Relaxed crystal structures

CaTi4O8 (P-1), relaxed in r2SCAN+U:
{"group": "P-1", "cell": {"a": 5.998, "b": 6.018, "c": 6.263, "alpha": 61.53, "beta": 77.96, "gamma": 60.61}, "sites": [["Ca", "1a", 0, 0, 0], ["Ti", "2i", 0.0105, 0.7138, 0.5637], ["Ti", "2i", 0.4983, 0.2478, 0.5059], ["O", "2i", 0.1543, 0.3153, 0.695], ["O", "2i", 0.1564, 0.8398, 0.6918], ["O", "2i", 0.3029, 0.6902, 0.3325], ["O", "2i", 0.3199, 0.1929, 0.3149]]}

Fe2TiO4 (C2/m), relaxed in r2SCAN+U:
{"group": "C2/m", "cell": {"a": 10.433, "b": 6.065, "c": 6.01, "beta": 124.96}, "sites": [["Fe", "2a", 0, 0, 0], ["Fe", "2c", 0, 0, 0.5], ["Fe", "4e", 0.25, 0.25, 0], ["Ti", "4i", 0.374, 0, 0.6243], ["O", "4i", 0.2432, 0, 0.2505], ["O", "4i", 0.255, 0, 0.7653], ["O", "8j", 0.0024, 0.2534, 0.2587]]}

Fe2TiO4 (C2/m), relaxed in HSE06:
{"group": "C2/m", "cell": {"a": 10.391, "b": 6.048, "c": 5.987, "beta": 124.9}, "sites": [["Fe", "2a", 0, 0, 0], ["Fe", "2c", 0, 0, 0.5], ["Fe", "4e", 0.25, 0.25, 0], ["Ti", "4i", 0.3739, 0, 0.6241], ["O", "4i", 0.2437, 0, 0.2516], ["O", "4i", 0.2552, 0, 0.7647], ["O", "8j", 0.0031, 0.2546, 0.2594]]}

Fe9Ti3O16 (P1), relaxed in r2SCAN+U:
{"group": "P1", "cell": {"a": 6.025, "b": 6.031, "c": 8.498, "alpha": 90.02, "beta": 90.16, "gamma": 90.33}, "sites": [["Fe", "1a", 0, 0, 0], ["Fe", "1a", 0, 0.5056, 0.5007], ["Fe", "1a", 0.2553, 0.7542, 0.253], ["Fe", "1a", 0.256, 0.2455, 0.251], ["Fe", "1a", 0.5016, 0.0029, 0.0029], ["Fe", "1a", 0.5103, 0.5123, 0.5033], ["Fe", "1a", 0.7502, 0.2565, 0.7464], ["Fe", "1a", 0.7514, 0.7543, 0.7499], ["Fe", "1a", 0.7565, 0.0086, 0.3764], ["Ti", "1a", 0.2495, 0.5062, 0.88], ["Ti", "1a", 0.2547, 0.0067, 0.6232], ["Ti", "1a", 0.7519, 0.4963, 0.1271], ["O", "1a", 0.0096, 0.4907, 0.2467], ["O", "1a", 0.0147, 0.0098, 0.7549], ["O", "1a", 0.0161, 0.014, 0.2448], ["O", "1a", 0.2415, 0.7564, 0.4992], ["O", "1a", 0.2517, 0.2577, 0.0089], ["O", "1a", 0.2608, 0.7559, 0.0053], ["O", "1a", 0.262, 0.2582, 0.4935], ["O", "1a", 0.4921, 0.5012, 0.7544], ["O", "1a", 0.4938, 0.0176, 0.2521], ["O", "1a", 0.4954, 0.4934, 0.248], ["O", "1a", 0.5031, 0.995, 0.7476], ["O", "1a", 0.7449, 0.2523, 0.9951], ["O", "1a", 0.7466, 0.7493, 0.4988], ["O", "1a", 0.7518, 0.7461, 0.0078], ["O", "1a", 0.7652, 0.2606, 0.5087], ["O", "1a", 0.9991, 0.5152, 0.7567]]}

Fe8Ti3O16 (P2/m), relaxed in r2SCAN+U:
{"group": "P2/m", "cell": {"a": 5.986, "b": 5.963, "c": 8.588, "beta": 89.46}, "sites": [["Ti", "1a", 0, 0, 0], ["Ti", "2n", 0.2425, 0.5, 0.3694], ["Fe", "1c", 0, 0, 0.5], ["Fe", "1g", 0.5, 0, 0.5], ["Fe", "4o", 0.7426, 0.242, 0.2501], ["Fe", "1b", 0, 0.5, 0], ["Fe", "1e", 0.5, 0.5, 0], ["O", "2m", 0.9807, 0, 0.2352], ["O", "2m", 0.5382, 0, 0.2788], ["O", "4o", 0.2279, 0.2459, 0.9782], ["O", "2n", 0.9827, 0.5, 0.2569], ["O", "2n", 0.5081, 0.5, 0.2484], ["O", "4o", 0.2382, 0.2594, 0.4996]]}

Mn2TiO4 (Fd-3m), relaxed in r2SCAN+U:
{"group": "Fd-3m", "origin": 2, "cell": {"a": 8.662}, "sites": [["Ti", "8a", 0.125, 0.125, 0.125], ["Mn", "16d", 0.5, 0.5, 0.5], ["O", "32e", 0.2482, 0.2482, 0.2482]]}

Fe3TiO6 (C2/m), relaxed in r2SCAN+U:
{"group": "C2/m", "cell": {"a": 5.331, "b": 8.849, "c": 4.983, "beta": 111.4}, "sites": [["Fe", "4g", 0, 0.1803, 0], ["Fe", "2b", 0, 0.5, 0], ["Ti", "2c", 0, 0, 0.5], ["O", "4i", 0.2051, 0, 0.2473], ["O", "8j", 0.2703, 0.3407, 0.2338]]}

Fe17Ti7O32 (P1), relaxed in r2SCAN+U:
{"group": "P1", "cell": {"a": 8.543, "b": 8.528, "c": 8.515, "alpha": 90.18, "beta": 90.22, "gamma": 89.82}, "sites": [["Fe", "1a", 0, 0, 0], ["Ti", "1a", 0.0007, 0.4988, 0.4985], ["Ti", "1a", 0.5005, -0.0014, 0.502], ["Ti", "1a", 0.4995, 0.4961, -0.0011], ["Ti", "1a", 0.2536, 0.2486, 0.2546], ["Ti", "1a", 0.2501, 0.7525, 0.7497], ["Ti", "1a", 0.7552, 0.252, 0.7494], ["Ti", "1a", 0.7504, 0.7508, 0.2487], ["Fe", "1a", 0.6264, 0.6249, 0.6249], ["Fe", "1a", 0.6293, 0.125, 0.1249], ["Fe", "1a", 0.1267, 0.6237, 0.1234], ["Fe", "1a", 0.1275, 0.1277, 0.6325], ["Fe", "1a", 0.6271, 0.8745, 0.8757], ["Fe", "1a", 0.6287, 0.3745, 0.3731], ["Fe", "1a", 0.1258, 0.8754, 0.371], ["Fe", "1a", 0.1251, 0.3729, 0.8767], ["Fe", "1a", 0.8742, 0.6298, 0.8755], ["Fe", "1a", 0.8765, 0.1236, 0.3746], ["Fe", "1a", 0.377, 0.6264, 0.3733], ["Fe", "1a", 0.3773, 0.1214, 0.8766], ["Fe", "1a", 0.8766, 0.8755, 0.627], ["Fe", "1a", 0.8786, 0.3732, 0.1253], ["Fe", "1a", 0.3717, 0.873, 0.1251], ["Fe", "1a", 0.3764, 0.3749, 0.6255], ["O", "1a", 0.8776, 0.8677, 0.8684], ["O", "1a", 0.8695, 0.1319, 0.1239], ["O", "1a", 0.1314, 0.8775, 0.1328], ["O", "1a", 0.1267, 0.1238, 0.8644], ["O", "1a", 0.8795, 0.3701, 0.3778], ["O", "1a", 0.873, 0.6226, 0.62], ["O", "1a", 0.1248, 0.3691, 0.6238], ["O", "1a", 0.1234, 0.6219, 0.3729], ["O", "1a", 0.3807, 0.8692, 0.378], ["O", "1a", 0.3674, 0.1237, 0.6219], ["O", "1a", 0.6241, 0.8781, 0.6315], ["O", "1a", 0.6247, 0.1207, 0.3802], ["O", "1a", 0.3724, 0.3686, 0.8703], ["O", "1a", 0.3769, 0.6209, 0.1212], ["O", "1a", 0.6235, 0.3777, 0.1296], ["O", "1a", 0.6223, 0.6191, 0.8764], ["O", "1a", 0.3739, 0.3797, 0.3805], ["O", "1a", 0.3827, 0.1276, 0.1309], ["O", "1a", 0.1314, 0.3695, 0.1277], ["O", "1a", 0.1291, 0.1285, 0.3858], ["O", "1a", 0.3731, 0.8788, 0.8722], ["O", "1a", 0.3779, 0.6274, 0.6299], ["O", "1a", 0.1294, 0.8826, 0.6189], ["O", "1a", 0.1302, 0.6273, 0.8762], ["O", "1a", 0.8802, 0.3823, 0.8713], ["O", "1a", 0.8873, 0.1276, 0.6283], ["O", "1a", 0.629, 0.3708, 0.6205], ["O", "1a", 0.6295, 0.1311, 0.8706], ["O", "1a", 0.8712, 0.8781, 0.379], ["O", "1a", 0.8747, 0.6202, 0.1298], ["O", "1a", 0.6212, 0.8707, 0.1199], ["O", "1a", 0.6294, 0.6284, 0.3727]]}

Fe17Ti6O32 (P1), relaxed in r2SCAN+U:
{"group": "P1", "cell": {"a": 12.007, "b": 6.039, "c": 8.549, "alpha": 89.88, "beta": 89.9, "gamma": 90.21}, "sites": [["Fe", "1a", 0, 0, 0.004], ["Ti", "1a", 0.4992, 0.0001, 0.0045], ["Ti", "1a", 0.499, 0.504, 0.2525], ["Ti", "1a", 0.2425, 0.5063, 0.503], ["Ti", "1a", 0.757, 0.5086, 0.4973], ["Ti", "1a", 0.2508, 0.0028, 0.7502], ["Ti", "1a", 0.7456, 0.0034, 0.7529], ["Fe", "1a", -0.0004, 0.2461, 0.6291], ["Fe", "1a", 0, 0.7609, 0.6266], ["Fe", "1a", 0.5015, 0.2579, 0.6269], ["Fe", "1a", 0.4983, 0.7518, 0.6237], ["Fe", "1a", 0.1192, 0.0065, 0.3661], ["Fe", "1a", 0.3732, 0.0042, 0.3794], ["Fe", "1a", 0.6231, 0.0056, 0.3782], ["Fe", "1a", 0.8828, 0.013, 0.3696], ["Fe", "1a", 0.2451, 0.2563, 0.1294], ["Fe", "1a", 0.2476, 0.7516, 0.1272], ["Fe", "1a", 0.7515, 0.2527, 0.1292], ["Fe", "1a", 0.7539, 0.7463, 0.1238], ["Fe", "1a", 0.119, 0.5026, 0.8864], ["Fe", "1a", 0.3731, 0.502, 0.8774], ["Fe", "1a", 0.6245, 0.5027, 0.876], ["Fe", "1a", 0.8768, 0.4999, 0.8806], ["O", "1a", 0.0037, 0.2554, 0.8671], ["O", "1a", 0.0049, 0.7492, 0.8657], ["O", "1a", 0.2467, 0.2558, 0.866], ["O", "1a", 0.2494, 0.7512, 0.87], ["O", "1a", 0.498, 0.2447, 0.8793], ["O", "1a", 0.5019, 0.7541, 0.878], ["O", "1a", 0.742, 0.2555, 0.8682], ["O", "1a", 0.746, 0.7628, 0.8846], ["O", "1a", 0.0007, 0.2192, 0.402], ["O", "1a", -0.002, 0.7932, 0.4076], ["O", "1a", 0.2451, 0.2499, 0.3849], ["O", "1a", 0.243, 0.7574, 0.3821], ["O", "1a", 0.5036, 0.2501, 0.3748], ["O", "1a", 0.4961, 0.7537, 0.3741], ["O", "1a", 0.7573, 0.2494, 0.3858], ["O", "1a", 0.7515, 0.764, 0.369], ["O", "1a", 0.1234, 0.0011, 0.1371], ["O", "1a", 0.3707, 0.0029, 0.1291], ["O", "1a", 0.6286, 1.0033, 0.1253], ["O", "1a", 0.8702, 0.99, 0.1354], ["O", "1a", 0.1455, 0.5001, 0.0993], ["O", "1a", 0.3804, 0.5, 0.1215], ["O", "1a", 0.6229, 0.5179, 0.1285], ["O", "1a", 0.8484, 0.5044, 0.1059], ["O", "1a", 0.1267, -0.0069, 0.6268], ["O", "1a", 0.3768, 0.0134, 0.6243], ["O", "1a", 0.6218, -0.0074, 0.627], ["O", "1a", 0.8715, -0.009, 0.6306], ["O", "1a", 0.1201, 0.5142, 0.636], ["O", "1a", 0.371, 0.5118, 0.6234], ["O", "1a", 0.6296, 0.4995, 0.6163], ["O", "1a", 0.8768, 0.5157, 0.6327]]}

Fe21Ti9O40 (P1), relaxed in r2SCAN+U:
{"group": "P1", "cell": {"a": 10.452, "b": 10.439, "c": 8.524, "alpha": 65.8, "beta": 66.21, "gamma": 80.48}, "sites": [["Fe", "1a", 0, 0, 0], ["Ti", "1a", 0.2002, 0.6014, 0.5972], ["Ti", "1a", 0.4001, 0.2006, 0.2028], ["Ti", "1a", 0.5989, 0.8008, 0.8005], ["Ti", "1a", 0.7996, 0.4016, 0.4013], ["Ti", "1a", 0.3023, 0.9022, 0.1532], ["Ti", "1a", 0.5004, 0.4989, 0.7509], ["Ti", "1a", 0.7033, 0.1011, 0.3491], ["Ti", "1a", 0.9044, 0.6998, 0.947], ["Ti", "1a", 0.1009, 0.2985, 0.5485], ["Fe", "1a", 0.1526, 0.9487, 0.5816], ["Fe", "1a", 0.3497, 0.5519, 0.174], ["Fe", "1a", 0.5528, 0.1493, 0.7765], ["Fe", "1a", 0.753, 0.7522, 0.3721], ["Fe", "1a", 0.9518, 0.3504, 0.9737], ["Fe", "1a", 0.8517, 0.0497, 0.6779], ["Fe", "1a", 0.0517, 0.6527, 0.2734], ["Fe", "1a", 0.2482, 0.249, 0.8761], ["Fe", "1a", 0.4515, 0.8503, 0.4761], ["Fe", "1a", 0.65, 0.4516, 0.0744], ["Fe", "1a", 0.9508, 0.851, 0.474], ["Fe", "1a", 0.1507, 0.4473, 0.0751], ["Fe", "1a", 0.3497, 0.0533, 0.6756], ["Fe", "1a", 0.5525, 0.6504, 0.2746], ["Fe", "1a", 0.7525, 0.2485, 0.8753], ["Fe", "1a", 0.0508, 0.1511, 0.2698], ["Fe", "1a", 0.2491, 0.7519, 0.8766], ["Fe", "1a", 0.4522, 0.3497, 0.4751], ["Fe", "1a", 0.6533, 0.9505, 0.0746], ["Fe", "1a", 0.8503, 0.5505, 0.6737], ["O", "1a", 0.1507, 0.9513, 0.8133], ["O", "1a", 0.3476, 0.5524, 0.4213], ["O", "1a", 0.5467, 0.1506, 0.0318], ["O", "1a", 0.7471, 0.7536, 0.6287], ["O", "1a", 0.9471, 0.3525, 0.2279], ["O", "1a", 0.1551, 0.9488, 0.3342], ["O", "1a", 0.3549, 0.5506, 0.9259], ["O", "1a", 0.5544, 0.147, 0.5225], ["O", "1a", 0.7565, 0.7481, 0.1187], ["O", "1a", 0.9555, 0.3484, 0.7206], ["O", "1a", 0.8493, 0.0573, 0.9153], ["O", "1a", 0.0512, 0.6553, 0.5247], ["O", "1a", 0.253, 0.2569, 0.1239], ["O", "1a", 0.4464, 0.853, 0.7227], ["O", "1a", 0.6506, 0.4564, 0.3247], ["O", "1a", 0.8497, 0.0455, 0.4337], ["O", "1a", 0.0566, 0.6465, 0.0199], ["O", "1a", 0.2502, 0.2469, 0.6231], ["O", "1a", 0.4511, 0.8451, 0.2327], ["O", "1a", 0.6491, 0.4431, 0.8265], ["O", "1a", 0.961, 0.8521, 0.7218], ["O", "1a", 0.147, 0.453, 0.3291], ["O", "1a", 0.3572, 0.0503, 0.9273], ["O", "1a", 0.5548, 0.6506, 0.5285], ["O", "1a", 0.753, 0.2555, 0.1273], ["O", "1a", 0.9487, 0.8423, 0.229], ["O", "1a", 0.1477, 0.4521, 0.8204], ["O", "1a", 0.3436, 0.0472, 0.4275], ["O", "1a", 0.5533, 0.6482, 0.0209], ["O", "1a", 0.7451, 0.2496, 0.6238], ["O", "1a", 0.0568, 0.1449, 0.5174], ["O", "1a", 0.2533, 0.757, 0.1229], ["O", "1a", 0.444, 0.3526, 0.7226], ["O", "1a", 0.6513, 0.9553, 0.3193], ["O", "1a", 0.8514, 0.5546, 0.9166], ["O", "1a", 0.0574, 0.1502, 0.0293], ["O", "1a", 0.2478, 0.7543, 0.623], ["O", "1a", 0.4509, 0.3471, 0.2331], ["O", "1a", 0.6502, 0.9451, 0.833], ["O", "1a", 0.8503, 0.5473, 0.4324]]}

Fe21Ti9O40 (P1), relaxed in r2SCAN+U:
{"group": "P1", "cell": {"a": 10.581, "b": 10.412, "c": 8.495, "alpha": 65.75, "beta": 66.29, "gamma": 79.36}, "sites": [["Fe", "1a", 0, 0, 0], ["Fe", "1a", 0.211, 0.5953, 0.5995], ["Fe", "1a", 0.4108, 0.1952, 0.2096], ["Fe", "1a", 0.6064, 0.7876, 0.7961], ["Fe", "1a", 0.8112, 0.3926, 0.397], ["Fe", "1a", 0.3207, 0.8873, 0.154], ["Fe", "1a", 0.5111, 0.4927, 0.7457], ["Fe", "1a", 0.7106, 0.0945, 0.3632], ["Fe", "1a", 0.9108, 0.6935, 0.9306], ["Fe", "1a", 0.1137, 0.293, 0.5407], ["Ti", "1a", 0.1634, 0.9435, 0.5694], ["Fe", "1a", 0.3614, 0.5463, 0.1722], ["Ti", "1a", 0.5675, 0.1371, 0.7732], ["Ti", "1a", 0.758, 0.7499, 0.3671], ["Fe", "1a", 0.9609, 0.3399, 0.9727], ["Fe", "1a", 0.8596, 0.0445, 0.6668], ["Fe", "1a", 0.0599, 0.644, 0.2728], ["Ti", "1a", 0.2654, 0.2415, 0.8732], ["Fe", "1a", 0.462, 0.8441, 0.4748], ["Fe", "1a", 0.6602, 0.4405, 0.0741], ["Fe", "1a", 0.9629, 0.8433, 0.4696], ["Ti", "1a", 0.1567, 0.4444, 0.0739], ["Fe", "1a", 0.3576, 0.0437, 0.6755], ["Ti", "1a", 0.5635, 0.6392, 0.2718], ["Ti", "1a", 0.756, 0.2458, 0.8815], ["Fe", "1a", 0.0607, 0.1391, 0.2761], ["Ti", "1a", 0.2579, 0.7437, 0.8811], ["Fe", "1a", 0.4598, 0.347, 0.4688], ["Fe", "1a", 0.6638, 0.943, 0.0717], ["Ti", "1a", 0.8671, 0.543, 0.6637], ["O", "1a", 0.1622, 0.9302, 0.8108], ["O", "1a", 0.3846, 0.5484, 0.4172], ["O", "1a", 0.5746, 0.1564, -0.0064], ["O", "1a", 0.7671, 0.7269, 0.6112], ["O", "1a", 0.9848, 0.3466, 0.2132], ["O", "1a", 0.1574, 0.9492, 0.3375], ["O", "1a", 0.3391, 0.5492, 0.9256], ["O", "1a", 0.5481, 0.1535, 0.5436], ["O", "1a", 0.7507, 0.7271, 0.1505], ["O", "1a", 0.9357, 0.3425, 0.7253], ["O", "1a", 0.8442, 0.0527, 0.9103], ["O", "1a", 0.0425, 0.6241, 0.5432], ["O", "1a", 0.2496, 0.2539, 0.1087], ["O", "1a", 0.4341, 0.8368, 0.7342], ["O", "1a", 0.6423, 0.4476, 0.3332], ["O", "1a", 0.88, 0.055, 0.4122], ["O", "1a", 0.0815, 0.6352, 0.0095], ["O", "1a", 0.2712, 0.2497, 0.6347], ["O", "1a", 0.4835, 0.8345, 0.2283], ["O", "1a", 0.6808, 0.4386, 0.8126], ["O", "1a", 0.9794, 0.8521, 0.6958], ["O", "1a", 0.1714, 0.4547, 0.2912], ["O", "1a", 0.3717, 0.066, 0.9148], ["O", "1a", 0.5806, 0.6497, 0.4954], ["O", "1a", 0.7668, 0.2392, 0.0981], ["O", "1a", 0.9444, 0.8275, 0.2448], ["O", "1a", 0.1657, 0.426, 0.8459], ["O", "1a", 0.3409, 0.0336, 0.4404], ["O", "1a", 0.5507, 0.6409, 0.052], ["O", "1a", 0.737, 0.2381, 0.6488], ["O", "1a", 0.0665, 0.1293, 0.5153], ["O", "1a", 0.2521, 0.7468, 0.1048], ["O", "1a", 0.4477, 0.3267, 0.7309], ["O", "1a", 0.6676, 0.9256, 0.3322], ["O", "1a", 0.8524, 0.5279, 0.9135], ["O", "1a", 0.081, 0.1525, 0.019], ["O", "1a", 0.2575, 0.7589, 0.6319], ["O", "1a", 0.4703, 0.351, 0.2308], ["O", "1a", 0.6526, 0.9589, 0.814], ["O", "1a", 0.8591, 0.5553, 0.4341]]}
